Relaxed structures: F-43m GaP(100) on I4/mmm Sr2TiO4(001)

2 cells of GaP(100) on 2 of Sr2TiO4(001), with [001] along [1-10]; the film is strained by +1.0% and +1.0% in the plane and −0.9% along its normal. The learned potential PET-MAD placed the film on the substrate, for up to three pairs of terminations. DFT then relaxed up to 6 Å on each side of the interface, with the rest of the substrate held and the rest of the film rigid, and the same atoms of each slab alone.

The interface (14 Ga, 24 O, 14 P, 12 Sr and 6 Ti atoms), relaxed in r2SCAN+rVV10:
70
Lattice="3.8813 3.8813 0 -3.8813 3.8813 0 0 0 50.4" pbc="T T F"
O -0.007 3.88 7.349
O 3.875 3.88 7.349
Sr -1.936 1.946 7.515
Sr 1.946 1.946 7.515
Ti 0.002 0.004 9.288
O -0.003 1.942 9.3
O -1.944 3.883 9.302
Ti 0.002 3.885 9.288
O 1.937 3.882 9.302
O -0.003 5.823 9.3
Sr -1.939 1.944 11.147
Sr 1.942 1.944 11.147
O -0.005 3.882 11.302
O 3.876 3.882 11.302
O -1.941 1.941 13.615
O 1.941 1.941 13.615
Sr 0 0 13.773
Sr 0 3.881 13.773
Ti -1.941 1.941 15.604
O 0 1.941 15.604
Ti 1.941 1.941 15.604
O -1.941 3.881 15.604
O 1.941 3.881 15.604
O 0 5.822 15.604
Sr 0 0 17.435
Sr 0 3.881 17.435
O -1.941 1.941 17.594
O 1.941 1.941 17.594
O 0.007 3.881 19.879
O 3.836 3.88 19.901
Sr -1.934 1.934 20.07
Sr 1.948 1.948 20.07
Ti -3.859 3.882 21.798
O 0.002 1.915 21.897
O -1.975 3.884 21.86
Ti 0.014 3.882 21.947
O 0.009 5.846 21.899
O 1.961 3.877 21.965
Sr -1.883 1.929 23.797
O -0.132 3.879 23.75
Sr -1.883 5.833 23.797
O -3.868 3.882 24.039
Ga -3.624 3.881 25.921
P 0.421 2.139 26.617
P 0.421 5.623 26.617
Ga -1.536 1.961 28.029
Ga -1.536 5.801 28.029
P -1.518 3.881 29.392
P 2.372 3.881 29.364
Ga -3.463 3.881 30.726
Ga 0.435 3.881 30.721
P 0.426 1.94 32.071
P 0.426 5.821 32.071
Ga -1.515 1.94 33.417
Ga -1.515 5.821 33.417
P -1.515 3.881 34.763
P 2.366 3.881 34.763
Ga -3.456 3.881 36.108
Ga 0.426 3.881 36.108
P 0.426 1.94 37.454
P 0.426 5.821 37.454
Ga -1.514 1.944 38.8
Ga -1.514 5.826 38.795
P -1.516 3.887 40.135
P 2.365 3.883 40.135
Ga -3.457 3.887 41.507
Ga 0.424 3.884 41.507
P 0.186 1.946 42.941
P 0.66 5.826 42.941
Ga -1.517 5.822 43.073

The strained slab of F-43m GaP(100) alone (14 Ga and 14 P atoms), relaxed in r2SCAN+rVV10:
28
Lattice="3.8813 3.8813 0 -3.8813 3.8813 0 0 0 30.24" pbc="T T F"
Ga -3.479 3.882 6.745
P 0.403 2.178 6.926
P 0.403 5.586 6.927
Ga -1.537 1.941 8.368
Ga -1.537 5.822 8.367
P -1.534 3.881 9.734
P 2.344 3.881 9.734
Ga -3.477 3.881 11.079
Ga 0.405 3.881 11.081
P 0.404 1.94 12.426
P 0.404 5.821 12.426
Ga -1.536 1.94 13.772
Ga -1.536 5.821 13.772
P -1.536 3.881 15.117
P 2.345 3.881 15.117
Ga -3.477 3.881 16.463
Ga 0.404 3.881 16.463
P 0.404 1.94 17.809
P 0.404 5.821 17.809
Ga -1.536 5.826 19.15
Ga -1.536 1.944 19.155
P -1.538 3.887 20.49
P 2.344 3.883 20.49
Ga -3.478 3.887 21.862
Ga 0.403 3.884 21.861
P 0.165 1.946 23.296
P 0.638 5.826 23.296
Ga -1.539 5.822 23.427

The interface (14 Ga, 24 O, 14 P, 12 Sr and 6 Ti atoms), relaxed in r2SCAN+rVV10:
70
Lattice="3.8813 3.8813 0 -3.8813 3.8813 0 0 0 50.4" pbc="T T F"
O -0.007 3.88 6.528
O 3.875 3.88 6.528
Sr -1.936 1.946 6.695
Sr 1.946 1.946 6.695
Ti 0.002 0.004 8.468
O -0.003 1.942 8.48
O -1.944 3.883 8.482
Ti 0.002 3.885 8.468
O 1.937 3.882 8.482
O -0.003 5.823 8.48
Sr -1.939 1.944 10.327
Sr 1.942 1.944 10.327
O -0.005 3.882 10.482
O 3.876 3.882 10.482
O -1.941 1.941 12.794
O 1.941 1.941 12.794
Sr 0 0 12.953
Sr 0 3.881 12.953
Ti -1.941 1.941 14.784
O 0 1.941 14.784
Ti 1.941 1.941 14.784
O -1.941 3.881 14.784
O 1.941 3.881 14.784
O 0 5.822 14.784
Sr 0 0 16.615
Sr 0 3.881 16.615
O -1.941 1.941 16.774
O 1.941 1.941 16.774
O 0.01 3.959 19.079
O -0.038 7.674 19.078
Sr -1.923 5.819 19.254
Sr 1.917 5.808 19.253
Ti -3.874 3.882 20.943
O -0.015 1.909 20.981
O -1.981 3.894 21.052
O 1.963 3.868 21.148
Ti -0.001 3.869 21.151
O 0.007 5.858 21.227
O -0.1 3.734 22.952
Sr -1.95 5.804 23.025
Sr 1.981 5.78 23.008
O 0.045 0.325 23.251
P 0.08 7.314 24.752
Ga 1.9 3.94 25.919
Ga -2.058 3.96 26.191
P -1.83 1.968 27.396
P -1.815 5.934 27.4
Ga 0.108 2.004 28.765
Ga 0.117 5.856 28.779
P -3.772 3.935 30.11
P 0.11 3.928 30.147
Ga -1.831 3.935 31.473
Ga 2.05 3.935 31.473
P -1.831 1.994 32.819
P -1.831 5.876 32.819
Ga 0.11 1.994 34.165
Ga 0.11 5.876 34.165
P -3.771 3.935 35.51
P 0.11 3.935 35.51
Ga -1.831 3.935 36.856
Ga 2.05 3.935 36.856
P -1.834 1.994 38.181
P -1.834 5.876 38.208
Ga 0.08 1.998 39.54
Ga 0.133 5.88 39.537
P -3.773 3.938 40.903
P 0.105 3.94 40.907
Ga 2.05 3.462 42.164
Ga -1.835 4.415 42.169
P -1.873 5.883 43.852

The strained slab of F-43m GaP(100) alone (14 Ga and 14 P atoms), relaxed in r2SCAN+rVV10:
28
Lattice="3.8813 3.8813 0 -3.8813 3.8813 0 0 0 33.6" pbc="T T F"
P -3.821 3.898 7.103
Ga -2.376 3.925 8.784
Ga 2.497 3.925 8.784
P -1.879 1.984 10.052
P -1.883 5.866 10.051
Ga 0.06 1.999 11.421
Ga 0.059 5.843 11.416
P -3.822 3.921 12.759
P 0.059 3.922 12.774
Ga -1.882 3.92 14.112
Ga 1.999 3.92 14.112
P -1.882 1.979 15.457
P -1.882 5.861 15.457
Ga 0.059 1.979 16.803
Ga 0.059 5.861 16.803
P -3.822 3.92 18.149
P 0.059 3.92 18.149
Ga -1.882 3.92 19.494
Ga 1.999 3.92 19.494
P -1.885 1.979 20.82
P -1.885 5.861 20.846
Ga 0.029 1.984 22.179
Ga 0.082 5.865 22.175
P -3.825 3.923 23.541
P 0.054 3.925 23.545
Ga 1.999 3.447 24.802
Ga -1.886 4.4 24.808
P 1.957 1.987 26.49
